Relaxed structures from a DFT study of these cases:
- bis(ethylcyclopentadienyl)ruthenium adsorbed on a full inhibitor layer of isopropanol (bound by iPrOH → C3H7O* + ½ H2; 3.8 per nm²) on bare Ru(0001)
- the reaction Ru(EtCp)2 → C14H17Ru* + H* (by C-H scission; Ru(EtCp)2 = bis(ethylcyclopentadienyl)ruthenium) at a full inhibitor layer of isopropanol (bound by iPrOH → C3H7O* + ½ H2; 3.8 per nm²) on bare Ru(0001)
- the reaction [C3H7O]* + Ru(EtCp)2 → EtCp* + [C3H7O]Ru(EtCp) (Ru(EtCp)2 = bis(ethylcyclopentadienyl)ruthenium) at a full inhibitor layer of isopropanol (bound by iPrOH → C3H7O* + ½ H2; 3.8 per nm²) on bare Ru(0001)
- bis(ethylcyclopentadienyl)ruthenium adsorbed on a full inhibitor layer of isopropanol (bound by iPrOH → C3H7O* + ½ H2; 3.8 per nm²), less one molecule per cell, on bare Ru(0001)
- the reaction Ru(EtCp)2 → C14H17Ru* + H* (by C-H scission; Ru(EtCp)2 = bis(ethylcyclopentadienyl)ruthenium) at a full inhibitor layer of isopropanol (bound by iPrOH → C3H7O* + ½ H2; 3.8 per nm²), less one molecule per cell, on bare Ru(0001)

They can include metastable forms and reference structures, such as a clean host or a free molecule. Learned potentials proposed many of the starting structures, and made any amorphous part.

A slab (C32H60O6Ru101), relaxed in r2SCAN+rVV10 with the first 50 atoms held:
199
Lattice="13.485 0 0 -6.7425 11.6784 0 0 0 30" pbc="T T F"
Ru 0 1.557 6
Ru 2.697 1.557 6
Ru 5.394 1.557 6
Ru 8.091 1.557 6
Ru 10.788 1.557 6
Ru -1.349 3.893 6
Ru 1.348 3.893 6
Ru 4.045 3.893 6
Ru 6.742 3.893 6
Ru 9.439 3.893 6
Ru -2.697 6.229 6
Ru 0 6.229 6
Ru 2.697 6.229 6
Ru 5.394 6.229 6
Ru 8.091 6.229 6
Ru -4.046 8.564 6
Ru -1.349 8.564 6
Ru 1.348 8.564 6
Ru 4.045 8.564 6
Ru 6.742 8.564 6
Ru -5.394 10.9 6
Ru -2.697 10.9 6
Ru 0 10.9 6
Ru 2.697 10.9 6
Ru 5.394 10.9 6
Ru 1.348 0.779 8.126
Ru 4.045 0.779 8.126
Ru 6.742 0.779 8.126
Ru 9.439 0.779 8.126
Ru 12.136 0.779 8.126
Ru 0 3.114 8.126
Ru 2.697 3.114 8.126
Ru 5.394 3.114 8.126
Ru 8.091 3.114 8.126
Ru 10.788 3.114 8.126
Ru -1.349 5.45 8.126
Ru 1.348 5.45 8.126
Ru 4.045 5.45 8.126
Ru 6.742 5.45 8.126
Ru 9.439 5.45 8.126
Ru -2.697 7.786 8.126
Ru 0 7.786 8.126
Ru 2.697 7.786 8.126
Ru 5.394 7.786 8.126
Ru 8.091 7.786 8.126
Ru -4.046 10.121 8.126
Ru -1.349 10.121 8.126
Ru 1.348 10.121 8.126
Ru 4.045 10.121 8.126
Ru 6.742 10.121 8.126
Ru 10.787 1.56 10.213
Ru 1.357 3.896 10.212
Ru -2.692 6.231 10.244
Ru 5.412 6.236 10.25
Ru 8.087 6.22 10.236
Ru -4.039 8.569 10.247
Ru 4.046 8.552 10.242
Ru -5.389 10.891 10.217
Ru -0.001 10.898 10.221
Ru 0 1.557 10.271
Ru 2.697 1.568 10.259
Ru 5.411 1.56 10.259
Ru 8.082 1.552 10.27
Ru -1.354 3.894 10.259
Ru 4.046 3.877 10.277
Ru 6.74 3.897 10.255
Ru 9.445 3.895 10.27
Ru 0.004 6.236 10.252
Ru 2.68 6.235 10.257
Ru -1.348 8.568 10.276
Ru 1.353 8.564 10.269
Ru 6.734 8.562 10.282
Ru -2.692 10.883 10.265
Ru 2.691 10.895 10.265
Ru 5.399 10.897 10.268
Ru 1.352 0.726 12.299
Ru 4.048 0.831 12.28
Ru 6.745 0.763 12.34
Ru 9.473 0.808 12.31
Ru 12.096 0.809 12.306
Ru 0.047 3.137 12.298
Ru 2.717 3.089 12.346
Ru 5.406 3.104 12.318
Ru 8.038 3.138 12.292
Ru 10.799 3.109 12.315
Ru 4.091 5.431 12.27
Ru 6.734 5.407 12.305
Ru -1.356 5.455 12.288
Ru 1.33 5.453 12.327
Ru 9.443 5.47 12.32
Ru 0.024 7.722 12.297
Ru 8.114 7.728 12.295
Ru -2.709 7.777 12.322
Ru 2.739 7.776 12.344
Ru 5.35 7.776 12.338
Ru -4.043 10.141 12.317
Ru -1.349 10.116 12.326
Ru 1.334 10.137 12.313
Ru 4.045 10.115 12.285
Ru 6.763 10.139 12.315
O 1.389 3.906 13.812
O -5.379 10.893 13.843
O 0.001 10.858 13.829
O 10.762 1.618 13.859
O 9.419 7.029 13.862
O 4.047 7.618 14.043
H 4.048 9.638 14.495
H 10.173 3.864 14.987
C 4.061 8.645 15.021
H 3.565 4.493 15.145
H 2.495 5.897 15.119
H 0.28 1.207 15.246
C 1.465 4.033 15.246
H 7.232 6.559 15.181
H 1.932 8.545 15.241
H 6.201 8.658 15.172
H 5.988 11.456 15.186
H 2.796 0.92 15.28
C 10.676 1.803 15.284
H 8.778 2.825 15.303
C 9.305 7.121 15.287
H -0.284 8.662 15.266
C 0.038 10.785 15.271
C -5.407 11.026 15.274
H -0.682 3.978 15.379
H 0.011 5.606 15.375
H -1.762 9.612 15.382
H -3.27 10.973 15.419
H 9.138 0.358 15.459
H 5.244 0.596 15.525
H 6.878 1.245 15.484
H 8.331 5.223 15.535
H -2.049 7.293 15.491
H -4.372 8.182 15.505
H 1.091 10.655 15.534
C 0.144 0.196 15.643
H 11.7 1.983 15.63
H 1.621 3.014 15.63
C 9.822 3.013 15.576
C 2.648 4.914 15.569
C 0.149 4.586 15.748
H -2.665 5.656 15.722
C 8.131 6.277 15.736
C -0.723 9.558 15.715
H -5.529 10.012 15.675
H 4.007 11.369 15.75
C -4.094 11.612 15.735
C 6.272 0.409 15.841
C 5.335 8.548 15.832
C 10.109 0.555 15.916
C -2.866 6.709 15.916
C 2.817 8.553 15.881
H 5.912 4.355 16.046
H 5.381 7.564 16.308
H 2.834 7.629 16.461
H 9.871 3.264 16.639
H 2.783 5.023 16.647
H 5.37 9.32 16.606
H 2.757 9.397 16.573
H 0.009 0.244 16.727
H 2.673 0.035 16.823
H 0.127 4.598 16.84
H 7.936 6.404 16.806
H -0.697 9.456 16.803
H 6.311 0.396 16.932
C 5.9 3.746 16.939
H 9.971 0.693 16.991
H 3.823 2.914 16.964
H -2.891 6.867 16.998
C 4.795 2.987 17.428
H 7.977 3.967 17.74
C 6.996 3.529 17.828
H 3.393 6.55 18.383
C 5.194 2.297 18.615
H 2.084 3.783 18.636
H 5.967 7.299 18.56
H 1.346 5.372 18.83
H 4.424 0.343 18.893
C 6.565 2.638 18.858
Ru 5.373 4.453 18.944
C 4.093 6.215 19.132
C 5.46 6.618 19.226
H 3.302 1.629 19.286
C 4.35 1.326 19.378
C 1.588 4.444 19.351
H 7.17 2.284 19.678
H 0.647 3.982 19.656
C 3.808 5.314 20.209
C 6.032 5.972 20.362
C 2.486 4.703 20.553
H 7.048 6.077 20.708
C 4.723 1.187 20.849
H 5.735 0.796 20.966
C 5.015 5.172 20.965
H 2.663 3.768 21.094
H 4.683 2.158 21.346
H 1.964 5.365 21.256
H 4.044 0.505 21.362
H 5.127 4.571 21.855

A slab (C32H60O6Ru101), relaxed in r2SCAN+rVV10 with the first 50 atoms held:
199
Lattice="13.485 0 0 -6.7425 11.6784 0 0 0 30" pbc="T T F"
Ru 0 1.557 6
Ru 2.697 1.557 6
Ru 5.394 1.557 6
Ru 8.091 1.557 6
Ru 10.788 1.557 6
Ru -1.349 3.893 6
Ru 1.348 3.893 6
Ru 4.045 3.893 6
Ru 6.742 3.893 6
Ru 9.439 3.893 6
Ru -2.697 6.229 6
Ru 0 6.229 6
Ru 2.697 6.229 6
Ru 5.394 6.229 6
Ru 8.091 6.229 6
Ru -4.046 8.564 6
Ru -1.349 8.564 6
Ru 1.348 8.564 6
Ru 4.045 8.564 6
Ru 6.742 8.564 6
Ru -5.394 10.9 6
Ru -2.697 10.9 6
Ru 0 10.9 6
Ru 2.697 10.9 6
Ru 5.394 10.9 6
Ru 1.348 0.779 8.126
Ru 4.045 0.779 8.126
Ru 6.742 0.779 8.126
Ru 9.439 0.779 8.126
Ru 12.136 0.779 8.126
Ru 0 3.114 8.126
Ru 2.697 3.114 8.126
Ru 5.394 3.114 8.126
Ru 8.091 3.114 8.126
Ru 10.788 3.114 8.126
Ru -1.349 5.45 8.126
Ru 1.348 5.45 8.126
Ru 4.045 5.45 8.126
Ru 6.742 5.45 8.126
Ru 9.439 5.45 8.126
Ru -2.697 7.786 8.126
Ru 0 7.786 8.126
Ru 2.697 7.786 8.126
Ru 5.394 7.786 8.126
Ru 8.091 7.786 8.126
Ru -4.046 10.121 8.126
Ru -1.349 10.121 8.126
Ru 1.348 10.121 8.126
Ru 4.045 10.121 8.126
Ru 6.742 10.121 8.126
Ru 10.787 1.562 10.211
Ru 1.357 3.9 10.216
Ru -2.694 6.231 10.24
Ru 8.09 6.218 10.24
Ru -4.041 8.574 10.25
Ru 4.048 8.55 10.218
Ru -5.386 10.897 10.216
Ru -0.009 10.901 10.218
Ru 0.003 1.563 10.271
Ru 2.698 1.569 10.257
Ru 5.408 1.562 10.256
Ru 8.081 1.556 10.267
Ru -1.355 3.892 10.267
Ru 4.044 3.877 10.262
Ru 6.742 3.9 10.256
Ru 9.445 3.892 10.269
Ru 0.004 6.234 10.254
Ru 2.684 6.237 10.271
Ru 5.41 6.236 10.262
Ru -1.347 8.567 10.266
Ru 1.357 8.559 10.27
Ru 6.734 8.552 10.283
Ru -2.697 10.884 10.27
Ru 2.693 10.902 10.266
Ru 5.393 10.903 10.263
Ru 1.347 0.73 12.303
Ru 4.043 0.834 12.279
Ru 6.739 0.772 12.334
Ru 9.472 0.797 12.304
Ru 12.097 0.803 12.301
Ru 0.052 3.148 12.307
Ru 2.707 3.103 12.331
Ru 5.41 3.12 12.31
Ru 8.041 3.138 12.293
Ru 10.791 3.109 12.332
Ru 4.094 5.427 12.281
Ru 6.714 5.427 12.312
Ru -1.357 5.453 12.287
Ru 1.348 5.462 12.337
Ru 9.449 5.47 12.318
Ru 0.022 7.727 12.294
Ru 8.111 7.73 12.306
Ru -2.704 7.778 12.312
Ru 2.7 7.79 12.345
Ru 5.391 7.783 12.343
Ru -1.346 10.12 12.316
Ru 1.302 10.149 12.301
Ru 4.047 10.075 12.289
Ru 6.781 10.148 12.294
Ru -4.052 10.151 12.325
O 10.783 1.547 13.836
O 4.068 8.619 13.841
O 1.436 3.946 13.852
O -3.996 6.988 13.858
O -5.497 10.926 13.868
O -0.062 10.893 13.851
H 3.64 4.85 14.988
H 4.628 0.262 15.057
H -2.574 5.172 15.137
H 2.682 10.401 15.128
H 1.814 1.332 15.232
H 3.562 3.108 15.243
H 1.429 6.24 15.239
H -1.736 6.732 15.185
C -5.888 11.093 15.242
H 6.558 11.448 15.208
C 10.79 1.511 15.274
H -0.591 1.932 15.277
C 1.648 4.101 15.273
C -3.874 6.863 15.278
H -0.201 8.725 15.305
C 4.168 8.862 15.257
H 7.191 8.982 15.348
H -1.83 9.406 15.263
C -0.27 10.882 15.273
H 6.018 1.309 15.374
H 8.639 1.462 15.374
H 8.333 5.139 15.386
H 5.003 9.564 15.375
H 10.898 0.451 15.545
H 9.341 3.082 15.451
H -1.61 3.35 15.527
H -0.081 5.357 15.482
H 7.486 6.678 15.546
H 5.316 7.066 15.469
C 5.557 0.352 15.631
C 3.131 4.063 15.558
C -2.573 6.165 15.599
H 2.051 8.815 15.597
H 1.157 3.245 15.749
C 0.978 5.375 15.738
H -3.836 7.884 15.671
C -0.828 9.535 15.686
C 2.886 9.508 15.727
H 0.714 11.035 15.732
C 9.469 2.047 15.78
C 11.988 2.291 15.77
C 8.398 6.143 15.817
C 1.737 0.46 15.886
H 3.616 6.895 15.931
H 2.74 0.063 16.047
C 4.479 7.564 15.964
C 7.663 9.761 15.953
H -4.78 9.488 16.124
H 3.331 4.217 16.622
H 5.318 0.336 16.699
H -2.437 6.06 16.679
H 5.736 5.262 16.84
H 1.077 5.487 16.821
H -0.882 9.46 16.776
H 2.955 9.79 16.782
H 1.328 0.769 16.851
H 9.428 2.018 16.872
H 12.101 2.185 16.852
H 8.449 6.055 16.904
H 7.158 9.815 16.922
H 4.739 7.742 17.011
H 5.232 2.639 17.066
C 5.983 4.646 17.689
C 5.719 3.25 17.808
H 7.504 0.617 17.939
H 1.965 3.713 18.462
H 2.664 6.307 18.664
H 3.092 1.314 18.783
C 6.654 5.066 18.877
C 7.488 0.628 19.031
C 6.223 2.793 19.067
H 7.001 6.065 19.09
H 5.35 0.861 19.223
H 1.383 1.473 19.184
C 2.503 4.16 19.283
H 8.407 1.111 19.37
Ru 4.68 4.307 19.412
C 2.872 5.536 19.389
H 0.753 11.272 19.383
C 6.257 1.379 19.547
C 2.358 1.185 19.582
C 6.804 3.926 19.723
H 2.311 0.126 19.84
C 2.947 3.476 20.46
H 6.248 1.366 20.641
C 3.543 5.713 20.636
H 7.287 3.91 20.688
C 2.723 2.034 20.793
H 3.928 6.643 21.023
H 3.623 1.637 21.272
C 3.59 4.446 21.293
H 1.923 1.96 21.541
H 4.017 4.252 22.265

A slab (C18H42O6Ru100), relaxed in r2SCAN+rVV10 with the first 50 atoms held:
166
Lattice="13.485 0 0 -6.7425 11.6784 0 0 0 25" pbc="T T F"
Ru 0 1.557 6
Ru 2.697 1.557 6
Ru 5.394 1.557 6
Ru 8.091 1.557 6
Ru 10.788 1.557 6
Ru -1.349 3.893 6
Ru 1.348 3.893 6
Ru 4.045 3.893 6
Ru 6.742 3.893 6
Ru 9.439 3.893 6
Ru -2.697 6.229 6
Ru 0 6.229 6
Ru 2.697 6.229 6
Ru 5.394 6.229 6
Ru 8.091 6.229 6
Ru -4.046 8.564 6
Ru -1.349 8.564 6
Ru 1.348 8.564 6
Ru 4.045 8.564 6
Ru 6.742 8.564 6
Ru -5.394 10.9 6
Ru -2.697 10.9 6
Ru 0 10.9 6
Ru 2.697 10.9 6
Ru 5.394 10.9 6
Ru 1.348 0.779 8.126
Ru 4.045 0.779 8.126
Ru 6.742 0.779 8.126
Ru 9.439 0.779 8.126
Ru 12.136 0.779 8.126
Ru 0 3.114 8.126
Ru 2.697 3.114 8.126
Ru 5.394 3.114 8.126
Ru 8.091 3.114 8.126
Ru 10.788 3.114 8.126
Ru -1.349 5.45 8.126
Ru 1.348 5.45 8.126
Ru 4.045 5.45 8.126
Ru 6.742 5.45 8.126
Ru 9.439 5.45 8.126
Ru -2.697 7.786 8.126
Ru 0 7.786 8.126
Ru 2.697 7.786 8.126
Ru 5.394 7.786 8.126
Ru 8.091 7.786 8.126
Ru -4.046 10.121 8.126
Ru -1.349 10.121 8.126
Ru 1.348 10.121 8.126
Ru 4.045 10.121 8.126
Ru 6.742 10.121 8.126
Ru 10.787 1.562 10.211
Ru 1.357 3.9 10.217
Ru -2.693 6.231 10.241
Ru 8.09 6.218 10.24
Ru 4.048 8.55 10.217
Ru -5.386 10.897 10.216
Ru -0.009 10.901 10.219
Ru 0.004 1.564 10.271
Ru 2.698 1.569 10.259
Ru 5.407 1.563 10.255
Ru 8.082 1.556 10.264
Ru -1.355 3.892 10.267
Ru 4.044 3.877 10.262
Ru 6.742 3.9 10.255
Ru 9.446 3.891 10.267
Ru 0.004 6.233 10.255
Ru 2.683 6.237 10.271
Ru 5.412 6.236 10.261
Ru -4.042 8.573 10.251
Ru -1.348 8.567 10.27
Ru 1.356 8.561 10.27
Ru 6.734 8.552 10.281
Ru -2.696 10.884 10.272
Ru 2.691 10.901 10.267
Ru 5.392 10.902 10.262
Ru 1.345 0.73 12.304
Ru 4.042 0.832 12.279
Ru 6.739 0.775 12.332
Ru 9.473 0.797 12.302
Ru 12.097 0.803 12.299
Ru 0.054 3.149 12.308
Ru 2.71 3.104 12.335
Ru 5.41 3.12 12.308
Ru 8.042 3.137 12.29
Ru 10.791 3.11 12.331
Ru 4.093 5.427 12.279
Ru 6.712 5.426 12.312
Ru -1.355 5.454 12.289
Ru 1.35 5.46 12.339
Ru 9.449 5.47 12.316
Ru 0.023 7.729 12.295
Ru 8.111 7.728 12.305
Ru -2.703 7.777 12.315
Ru 2.698 7.789 12.345
Ru 5.393 7.782 12.341
Ru -4.054 10.15 12.326
Ru -1.345 10.124 12.321
Ru 4.048 10.074 12.289
Ru 6.781 10.148 12.292
Ru 1.299 10.152 12.303
O 10.787 1.54 13.833
O 4.061 8.609 13.836
O 1.439 3.935 13.856
O -4.017 6.974 13.862
O -5.502 10.92 13.868
O -0.078 10.935 13.859
H 4.674 0.491 15.061
H 3.634 4.778 15.109
H 2.673 10.396 15.107
H -2.625 5.134 15.151
H 1.408 6.203 15.24
H -1.801 6.7 15.239
C -5.885 11.073 15.245
H 6.567 11.448 15.22
H 1.833 1.303 15.271
H 8.648 1.421 15.346
H 6.135 1.456 15.28
C 10.797 1.478 15.268
H -0.588 1.906 15.286
H 3.504 3.029 15.297
C 1.61 4.064 15.285
H 8.29 5.073 15.318
C 9.545 6.815 15.283
C 4.131 8.831 15.256
H 7.164 8.966 15.315
H -1.932 9.615 15.313
C -0.286 10.999 15.282
H 7.412 6.596 15.448
H -0.343 8.847 15.41
H 4.976 9.514 15.403
H 10.915 0.415 15.52
H 9.344 3.038 15.499
H -1.613 3.319 15.538
H -0.109 5.336 15.483
H 5.231 6.996 15.485
C 5.625 0.545 15.602
C 3.083 3.984 15.623
C -2.643 6.12 15.626
H 2.005 8.819 15.551
H 1.086 3.212 15.731
C 0.949 5.346 15.743
H -3.924 7.825 15.701
C 2.849 9.496 15.704
C -0.929 9.707 15.745
H 0.707 11.102 15.734
C 9.471 1.991 15.785
C 11.988 2.26 15.776
C 8.317 6.073 15.762
C 1.766 0.41 15.898
H 3.514 6.877 15.894
C 7.641 9.729 15.936
C 4.395 7.518 15.956
H -3.972 11.676 16.01
H -4.807 9.441 16.112
H 5.421 0.604 16.674
H 3.233 4.091 16.7
H -2.532 6.003 16.707
H 1.046 5.465 16.826
H -0.999 9.684 16.835
H 2.903 9.769 16.761
H 1.391 0.692 16.885
H 9.422 1.912 16.874
H 12.096 2.148 16.858
H 8.317 5.982 16.851
H 7.129 9.775 16.901
H 4.63 7.686 17.01

A slab (C18H42O6Ru100), relaxed in r2SCAN+rVV10 with the first 50 atoms held:
166
Lattice="13.485 0 0 -6.7425 11.6784 0 0 0 25" pbc="T T F"
Ru 0 1.557 6
Ru 2.697 1.557 6
Ru 5.394 1.557 6
Ru 8.091 1.557 6
Ru 10.788 1.557 6
Ru -1.349 3.893 6
Ru 1.348 3.893 6
Ru 4.045 3.893 6
Ru 6.742 3.893 6
Ru 9.439 3.893 6
Ru -2.697 6.229 6
Ru 0 6.229 6
Ru 2.697 6.229 6
Ru 5.394 6.229 6
Ru 8.091 6.229 6
Ru -4.046 8.564 6
Ru -1.349 8.564 6
Ru 1.348 8.564 6
Ru 4.045 8.564 6
Ru 6.742 8.564 6
Ru -5.394 10.9 6
Ru -2.697 10.9 6
Ru 0 10.9 6
Ru 2.697 10.9 6
Ru 5.394 10.9 6
Ru 1.348 0.779 8.126
Ru 4.045 0.779 8.126
Ru 6.742 0.779 8.126
Ru 9.439 0.779 8.126
Ru 12.136 0.779 8.126
Ru 0 3.114 8.126
Ru 2.697 3.114 8.126
Ru 5.394 3.114 8.126
Ru 8.091 3.114 8.126
Ru 10.788 3.114 8.126
Ru -1.349 5.45 8.126
Ru 1.348 5.45 8.126
Ru 4.045 5.45 8.126
Ru 6.742 5.45 8.126
Ru 9.439 5.45 8.126
Ru -2.697 7.786 8.126
Ru 0 7.786 8.126
Ru 2.697 7.786 8.126
Ru 5.394 7.786 8.126
Ru 8.091 7.786 8.126
Ru -4.046 10.121 8.126
Ru -1.349 10.121 8.126
Ru 1.348 10.121 8.126
Ru 4.045 10.121 8.126
Ru 6.742 10.121 8.126
Ru 5.403 1.567 10.244
Ru 10.789 1.565 10.215
Ru 1.356 3.899 10.222
Ru 6.738 3.898 10.248
Ru -2.703 6.229 10.242
Ru 4.046 8.551 10.218
Ru -5.385 10.895 10.214
Ru -0.003 10.899 10.22
Ru 0.003 1.556 10.28
Ru 2.698 1.556 10.256
Ru 8.085 1.557 10.253
Ru -1.352 3.895 10.292
Ru 4.055 3.877 10.253
Ru 9.448 3.901 10.255
Ru 0.015 6.224 10.26
Ru 2.681 6.236 10.268
Ru 5.41 6.233 10.259
Ru 8.094 6.224 10.252
Ru -4.046 8.567 10.262
Ru -1.346 8.574 10.252
Ru 1.356 8.559 10.285
Ru 6.735 8.552 10.264
Ru -2.693 10.882 10.27
Ru 2.697 10.898 10.274
Ru 5.389 10.9 10.268
Ru 1.359 0.719 12.314
Ru 4.057 0.824 12.277
Ru 6.739 0.767 12.307
Ru 9.473 0.807 12.299
Ru 12.096 0.8 12.31
Ru 0.065 3.132 12.312
Ru 2.714 3.095 12.311
Ru 5.408 3.112 12.304
Ru 8.048 3.145 12.284
Ru 10.785 3.112 12.329
Ru 1.388 5.425 12.339
Ru 4.092 5.42 12.274
Ru 6.754 5.442 12.315
Ru 9.41 5.431 12.302
Ru -1.395 5.475 12.315
Ru -0.016 7.747 12.321
Ru 8.087 7.722 12.291
Ru -2.658 7.764 12.3
Ru 2.704 7.781 12.328
Ru 5.399 7.776 12.335
Ru -4.051 10.114 12.322
Ru 4.051 10.069 12.309
Ru 6.779 10.136 12.29
Ru -1.338 10.156 12.322
Ru 1.312 10.17 12.315
O 10.739 1.602 13.844
O 4.012 8.518 13.836
O -5.427 10.802 13.847
O 1.476 3.813 13.854
O -1.405 7.11 13.904
O 0.087 11.049 13.9
H 7.356 1.01 15
H 7.446 8.505 14.98
H 3.495 2.536 15.074
H 3.678 6.271 15.079
H -2.307 8.52 15.067
H 8.694 2.566 15.184
C -1.765 7.576 15.22
H 2.272 10.832 15.232
C 0.307 11.656 15.2
C 10.689 1.742 15.276
H -1.113 3.046 15.312
C 1.638 3.612 15.275
H 9.977 3.768 15.284
H -3.557 6.38 15.251
C 3.816 8.393 15.259
H -4.326 8.821 15.27
C -5.535 10.589 15.265
H 5.01 0.579 15.394
H -0.696 1.329 15.444
H 3.702 4.257 15.38
H 0.165 8.456 15.384
H 2.74 8.53 15.418
H 1.07 2.707 15.512
H 5.295 6.849 15.5
H 4.465 10.433 15.46
H 6.936 10.901 15.539
C 9.66 2.788 15.647
C 3.093 3.388 15.629
H 0.003 4.947 15.623
C 8.148 9.117 15.557
H -3.519 11.164 15.62
H 2.076 0.826 15.709
H 10.391 0.765 15.667
H 1.595 5.702 15.713
C 4.227 7.002 15.678
C 12.075 2.094 15.76
C -2.676 6.562 15.875
C 1.432 10.952 15.92
C 1.028 4.804 15.967
H -2.149 5.615 16.013
C -0.516 7.882 16.016
H 5.653 9.23 15.98
C 4.593 9.476 15.972
C -4.513 11.454 15.958
C -0.999 11.672 15.952
H -1.378 10.655 16.073
H -0.012 6.977 16.345
H 1.131 9.97 16.282
H 8.007 8.907 16.621
H 9.53 2.831 16.731
H 3.184 3.188 16.701
H 4.008 6.83 16.735
H 12.102 2.186 16.848
H 1.758 11.549 16.776
H 5.871 0.443 16.939
H -3.009 6.92 16.853
H -0.769 8.477 16.897
H 4.25 9.578 17.004
H -4.569 11.334 17.043
H 1.025 4.677 17.053

A slab (C32H60O6Ru101), relaxed in r2SCAN+rVV10 with the first 50 atoms held:
199
Lattice="13.485 0 0 -6.7425 11.6784 0 0 0 30" pbc="T T F"
Ru 0 1.557 6
Ru 2.697 1.557 6
Ru 5.394 1.557 6
Ru 8.091 1.557 6
Ru 10.788 1.557 6
Ru -1.349 3.893 6
Ru 1.348 3.893 6
Ru 4.045 3.893 6
Ru 6.742 3.893 6
Ru 9.439 3.893 6
Ru -2.697 6.229 6
Ru 0 6.229 6
Ru 2.697 6.229 6
Ru 5.394 6.229 6
Ru 8.091 6.229 6
Ru -4.046 8.564 6
Ru -1.349 8.564 6
Ru 1.348 8.564 6
Ru 4.045 8.564 6
Ru 6.742 8.564 6
Ru -5.394 10.9 6
Ru -2.697 10.9 6
Ru 0 10.9 6
Ru 2.697 10.9 6
Ru 5.394 10.9 6
Ru 1.348 0.779 8.126
Ru 4.045 0.779 8.126
Ru 6.742 0.779 8.126
Ru 9.439 0.779 8.126
Ru 12.136 0.779 8.126
Ru 0 3.114 8.126
Ru 2.697 3.114 8.126
Ru 5.394 3.114 8.126
Ru 8.091 3.114 8.126
Ru 10.788 3.114 8.126
Ru -1.349 5.45 8.126
Ru 1.348 5.45 8.126
Ru 4.045 5.45 8.126
Ru 6.742 5.45 8.126
Ru 9.439 5.45 8.126
Ru -2.697 7.786 8.126
Ru 0 7.786 8.126
Ru 2.697 7.786 8.126
Ru 5.394 7.786 8.126
Ru 8.091 7.786 8.126
Ru -4.046 10.121 8.126
Ru -1.349 10.121 8.126
Ru 1.348 10.121 8.126
Ru 4.045 10.121 8.126
Ru 6.742 10.121 8.126
Ru 10.79 1.556 10.214
Ru 1.347 3.9 10.206
Ru 6.727 3.889 10.247
Ru 4.046 8.55 10.219
Ru -5.39 10.895 10.214
Ru -0.006 10.899 10.229
Ru 0.003 1.556 10.269
Ru 2.697 1.563 10.269
Ru 5.4 1.57 10.26
Ru 8.085 1.559 10.265
Ru -1.352 3.886 10.266
Ru 4.05 3.871 10.266
Ru 9.445 3.896 10.269
Ru -2.699 6.247 10.262
Ru 0.009 6.231 10.25
Ru 2.679 6.23 10.268
Ru 5.405 6.229 10.267
Ru 8.094 6.222 10.254
Ru -4.029 8.567 10.266
Ru -1.36 8.559 10.27
Ru 1.35 8.557 10.267
Ru 6.731 8.553 10.256
Ru -2.693 10.881 10.268
Ru 2.694 10.9 10.26
Ru 5.386 10.902 10.255
Ru 1.332 0.715 12.303
Ru 6.742 0.711 12.299
Ru 4.04 0.804 12.291
Ru 9.504 0.784 12.298
Ru 12.081 0.809 12.309
Ru 0.03 3.132 12.3
Ru 2.678 3.118 12.339
Ru 8.089 3.119 12.306
Ru 10.808 3.123 12.293
Ru -1.376 5.442 12.284
Ru 1.351 5.449 12.333
Ru 6.745 5.446 12.327
Ru 9.479 5.445 12.292
Ru 4.056 5.45 12.27
Ru 0.045 7.756 12.283
Ru 2.705 7.771 12.326
Ru 5.375 7.789 12.316
Ru 8.072 7.765 12.276
Ru -4.086 10.134 12.301
Ru -1.312 10.139 12.317
Ru 1.32 10.132 12.284
Ru 4.047 10.055 12.285
Ru 6.783 10.14 12.265
Ru -2.694 7.777 12.37
Ru 5.434 3.13 12.472
H 4.012 2.467 13.413
O 1.325 3.812 13.833
O 3.991 8.537 13.889
O -5.504 10.707 13.916
O 10.784 1.165 13.983
O -0.28 11.122 13.992
C 6.633 3.738 14.093
O -2.86 7.54 14.344
H 4.11 0.767 14.543
H 8.111 2.065 14.6
C 7.878 3.12 14.627
H 5.882 5.815 14.64
H -0.472 6.315 14.567
H 7.218 8.19 14.602
C 6.701 5.113 14.65
H 4.379 10.966 14.669
H -1.227 8.656 14.868
H 1.99 11.46 14.945
H 1.741 9.279 15.038
H -2.706 10.724 14.989
C 10.819 0.257 15.091
H -4.608 8.555 15.118
H 1.922 2.463 15.226
H -0.614 2.98 15.244
C 1.474 3.467 15.223
H 10.722 4.246 15.155
H 1.855 7.528 15.16
C 7.526 10.235 15.202
H 6.442 10.388 15.206
C 4.474 0.01 15.256
C -1.844 7.838 15.272
C 3.744 8.524 15.309
C 7.825 8.759 15.325
C -0.762 11.61 15.261
H 6.383 0.943 15.384
C 8.645 4.08 15.387
H 3.398 4.411 15.395
C 7.918 5.298 15.397
H 4.125 6.429 15.521
C -0.962 6.629 15.503
H 12.809 0.845 15.634
C 2.253 8.467 15.554
C 9.449 0.115 15.7
H 1.999 5.471 15.69
H 4.153 9.456 15.712
C 2.405 4.469 15.848
H 8.246 6.221 15.849
H 5.541 7.453 15.838
C 0.127 3.436 15.902
C 10.02 3.863 15.913
H -1.581 5.809 15.857
H 10.208 2.792 15.953
C 4.463 7.369 15.958
H 1.416 0.424 16.091
C 11.85 0.669 16.116
H 9.094 1.055 16.124
H -0.197 4.442 16.15
H -0.219 9.689 16.091
H 4.106 0.315 16.238
H -0.181 6.83 16.243
H 7.584 8.397 16.33
C -5.342 11.038 16.333
Ru 6.713 3.788 16.382
C -0.276 10.725 16.411
H -2.951 9.243 16.517
H -4.325 10.713 16.535
H 2.739 11.057 16.506
H 11.558 1.575 16.649
C -2.475 8.268 16.595
H 2.032 8.535 16.623
H 4.101 2.565 16.73
H 0.186 2.854 16.825
H 0.706 11.02 16.767
H 2.486 4.292 16.922
H -3.24 7.546 16.885
H 5.228 11.55 16.854
H 4.239 7.354 17.029
H 10.173 5.59 17.218
H -5.927 10.901 17.245
C 4.918 2.968 17.307
C 10.285 4.507 17.264
H -0.972 10.769 17.251
H -1.727 8.315 17.389
H 4.418 5.148 17.484
H -2.187 4.293 17.613
H 6.205 1.18 17.689
C 5.085 4.332 17.701
C 6.042 2.239 17.797
H 9.576 4.137 18.001
H 9.448 1.9 18.061
C 6.307 4.43 18.427
C 6.894 3.13 18.517
H 8.317 0.718 18.715
H 6.714 5.329 18.867
C 8.9 1.61 18.957
C 8.008 2.743 19.439
H 9.626 1.334 19.724
H 8.608 3.625 19.675
H 7.539 2.448 20.388
